Relaxed surfaces of PdSn7Sr16O32 (P2/m)

Miller indices refer to the conventional cell with roughly a = 8.1 Å, b = 8.1 Å, c = 12.5 Å, beta = 90.0°. A slab's termination, or an adsorbate's site, needn't be the most stable one. Unless it was free, the lattice is the bulk crystal's, which may come from another functional.

A (001) slab (32 O, 1 Pd, 7 Sn and 16 Sr atoms), relaxed in r2SCAN with the first 16 atoms held:
56
Lattice="8.1251 0 0 0 8.1273 0 0 0 25.7329" pbc="T T F"
Sr 1.974 1.91 11.535
Sr 1.974 6.217 11.535
Sr 6.113 2.077 11.554
Sr 6.113 6.051 11.554
O 0.199 0 11.76
O 3.811 0 11.757
O 4.369 4.064 11.751
O 7.832 4.064 11.751
O 6.083 1.75 13.947
O 2.008 2.304 13.931
O 2.008 5.823 13.931
O 6.083 6.377 13.947
Sr 4.14 0 14.145
Sr 8.015 0 14.148
Sr 0.07 4.064 14.139
Sr 3.966 4.064 14.117
O 4.361 0 7.714
O 7.875 0 7.699
O 0.321 4.064 7.725
O 3.658 4.064 7.732
Sr 1.99 2.143 7.919
Sr 1.99 5.985 7.919
Sr 6.139 1.846 7.962
Sr 6.139 6.281 7.962
O 1.983 0 9.423
O 6.09 4.064 9.377
Sn 4.041 0 9.717
Pd 8.122 0 9.715
O 4.054 2.022 9.734
O 8.116 1.992 9.703
Sn 4.052 4.064 9.722
Sn 8.11 4.064 9.722
O 4.054 6.105 9.734
O 8.116 6.135 9.703
O 6.131 0 9.963
O 2.007 4.064 10.082
O 2.226 0 15.724
O 6.293 4.064 15.724
O 8.088 1.774 16.007
Sn 1.994 2.041 15.993
Sn 6.055 2.026 16.004
O 4.025 2.291 15.989
O 4.025 5.837 15.989
Sn 1.994 6.087 15.993
Sn 6.055 6.102 16.004
O 8.088 6.353 16.007
O 5.799 0 16.292
O 1.731 4.064 16.279
Sr 0.087 0 17.841
Sr 4.132 4.064 17.837
Sr 3.831 0 17.854
Sr 7.891 4.064 17.851
O 2.011 1.725 18.017
O 6.06 2.345 18.023
O 6.06 5.782 18.023
O 2.011 6.402 18.017

A (010) slab (64 O, 2 Pd, 14 Sn and 32 Sr atoms), relaxed in r2SCAN with the first 40 atoms held:
112
Lattice="8.1251 0 0 0.0108 12.5034 0 0 0 29.8952" pbc="T T F"
Sr 6.14 1.805 11.915
Sr 1.996 10.699 11.915
O 0 0 12
O 4.063 0 12.027
Sn 6.099 6.245 12.038
O 0.005 6.252 12.034
Sn 2.037 6.259 12.038
O 4.068 6.252 12.034
Sr 2.001 1.824 12.081
Sr 6.134 10.68 12.081
O 6.106 4.201 12.308
O 2.03 8.303 12.308
Sn 0 0 14.068
Sn 4.063 0 14.068
O 6.103 0.323 14.068
O 0.283 2.021 14.068
O 3.745 2.021 14.068
Sr 4.148 4.387 14.068
Sr 8.044 4.409 14.068
O 2.034 5.962 14.068
O 6.102 6.542 14.068
Sr 0.091 8.095 14.068
Sr 3.988 8.116 14.068
O 4.391 10.482 14.068
O 7.853 10.483 14.068
O 2.033 12.181 14.068
O 6.106 4.201 15.827
O 2.03 8.303 15.827
O 0 0 16.135
O 4.063 0 16.108
Sr 2.001 1.824 16.055
Sn 6.099 6.245 16.098
O 0.005 6.252 16.101
Sn 2.037 6.259 16.098
O 4.068 6.252 16.101
Sr 6.134 10.68 16.055
Sr 6.14 1.805 16.221
Sr 1.996 10.699 16.221
O 2.031 4.217 16.382
O 6.104 8.286 16.382
O 0 0 7.932
O 4.063 0 7.903
O 6.107 4.183 8.009
Sn 6.1 6.197 8.011
O 0.005 6.252 8.007
Sn 2.036 6.307 8.011
O 4.068 6.252 7.999
O 2.028 8.32 8.009
Sr 6.116 1.838 8.189
Sr 1.967 1.866 8.23
O 2.029 4.265 8.239
O 6.107 8.239 8.239
Sr 6.169 10.637 8.23
Sr 2.02 10.665 8.189
Pd 0 0 9.949
O 8.028 2.031 9.922
O 0.107 10.472 9.922
Sn 4.063 0 9.951
O 1.989 0.113 10.009
O 4.179 2.04 9.956
Sr 0.071 4.465 9.956
Sr 3.994 4.461 9.952
O 6.099 6.04 10.033
O 2.037 6.464 10.033
Sr 4.142 8.043 9.952
Sr 8.065 8.038 9.956
O 3.956 10.463 9.956
O 6.147 12.391 10.009
O 2.025 4.202 11.783
O 6.111 8.301 11.783
Pd 0 0 18.111
Sn 4.063 0 18.113
O 1.993 0.213 18.106
O 4.264 2.042 18.095
O 7.95 2.04 18.106
Sr 0.094 4.417 18.112
Sr 3.98 4.416 18.109
Sr 4.156 8.087 18.109
Sr 8.042 8.086 18.112
O 0.185 10.464 18.106
O 3.872 10.462 18.095
O 6.143 12.291 18.106
O 6.1 6.003 18.159
O 2.036 6.5 18.159
O 2.035 4.204 20.046
O 6.101 8.299 20.046
O 0 0 20.075
O 4.063 0 20.107
Sr 6.134 1.782 20.128
O 0.005 6.252 20.131
O 4.068 6.252 20.139
Sr 2.002 10.722 20.128
Sr 1.993 1.765 20.193
Sn 6.099 6.231 20.226
Sn 2.037 6.272 20.226
Sr 6.143 10.738 20.193
O 6.101 4.189 20.43
O 2.035 8.315 20.43
O 0.069 2.017 21.981
O 3.983 2.012 22.022
Sr 0.015 4.378 21.992
Sr 4.043 4.357 21.978
Sr 4.093 8.146 21.978
Sr 8.121 8.126 21.992
O 4.153 10.492 22.022
O 8.066 10.487 21.981
Sn 0 0 22.122
Sn 4.063 0 22.131
O 6.102 0.081 22.141
O 2.033 12.423 22.141
O 2.024 6.077 22.278
O 6.112 6.427 22.278

A (100) slab (64 O, 2 Pd, 14 Sn and 32 Sr atoms), relaxed in r2SCAN with the first 41 atoms held:
112
Lattice="8.1273 0 0 0 12.5034 0 0 0 29.9386" pbc="T T F"
O 4.064 10.472 13.475
O 0 2.017 13.555
Sr 4.064 4.377 13.713
Sr 0 8.078 13.702
O 2.03 6.241 13.794
O 6.097 6.241 13.794
Sn 0 12.493 13.794
O 2.023 12.493 13.794
Sn 4.064 12.493 13.794
O 6.104 12.493 13.794
Sr 0 4.404 13.887
Sr 4.064 8.106 13.876
O 0 10.466 14.033
O 4.064 2.01 14.114
O 1.75 4.205 15.829
O 6.377 4.205 15.829
O 4.064 5.95 15.829
Sn 2.034 6.247 15.825
Sn 6.094 6.247 15.825
O 0 6.538 15.827
O 2.304 8.291 15.834
O 5.823 8.291 15.834
O 4.064 12.169 15.835
O 0 0.236 15.864
Sr 2.077 1.811 15.857
Sr 6.051 1.811 15.857
Sr 1.91 10.686 15.87
Sr 6.217 10.686 15.87
O 4.064 2.007 17.576
O 0 10.46 17.646
Sr 0 4.404 17.761
Sr 4.064 8.081 17.773
Sr 4.064 4.395 17.941
O 2.03 6.238 17.857
O 6.097 6.238 17.857
Pd 0 12.489 17.857
O 1.996 12.489 17.857
Sn 4.064 12.489 17.857
O 6.131 12.489 17.857
Sr 0 8.071 17.953
O 0 2.016 18.068
O 4.064 12.298 7.633
O 0 0.067 7.667
O 4.064 6.188 7.709
O 0 6.319 7.716
Sn 2.031 6.253 7.747
Sn 6.096 6.253 7.747
O 1.961 4.224 7.883
O 6.167 4.224 7.883
O 2.085 8.28 7.902
O 6.042 8.28 7.902
Sr 1.995 10.656 7.94
Sr 6.133 10.656 7.94
Sr 1.975 1.853 7.955
Sr 6.152 1.853 7.955
O 4.064 2.032 9.447
O 0 10.467 9.549
Sr 0 4.47 9.63
Sr 4.064 8.037 9.64
Sn 4.064 0.003 9.672
Sr 4.064 4.434 9.721
Sr 0 8.052 9.744
Pd 0 12.48 9.682
O 1.989 12.498 9.741
O 6.138 12.498 9.741
O 0 2.025 9.759
O 2.031 6.239 9.769
O 6.096 6.239 9.769
O 4.064 10.463 9.873
O 4.064 0.274 11.721
O 0 12.305 11.724
Sr 1.918 1.798 11.755
Sr 6.209 1.798 11.755
O 2.273 4.177 11.789
O 5.854 4.177 11.789
O 0 5.968 11.777
Sn 2.034 6.235 11.777
Sn 6.094 6.235 11.777
O 4.064 6.507 11.777
O 1.775 8.289 11.791
O 6.352 8.289 11.791
Sr 2.067 10.667 11.76
Sr 6.06 10.667 11.76
O 4.064 10.454 18.114
O 4.064 0.23 19.847
O 0 6.052 19.849
O 0 12.291 19.811
Sr 1.931 1.75 19.883
Sr 6.196 1.75 19.883
O 2.201 4.172 19.93
O 5.926 4.172 19.93
Sn 2.033 6.225 19.94
Sn 6.094 6.225 19.94
O 4.064 6.413 19.858
Sr 2.048 10.713 19.894
Sr 6.08 10.713 19.894
O 1.869 8.281 19.955
O 6.259 8.281 19.955
O 0 1.984 21.636
O 4.064 10.507 21.649
Sr 4.064 4.339 21.73
Sr 0 4.364 21.728
Sr 0 8.102 21.727
Sr 4.064 8.135 21.691
O 0 10.447 21.84
O 2.022 12.487 21.845
O 6.105 12.487 21.845
Sn 4.064 0.031 21.867
Sn 0 12.455 21.858
O 4.064 2.024 21.964
O 2.016 6.215 22.001
O 6.111 6.215 22.001
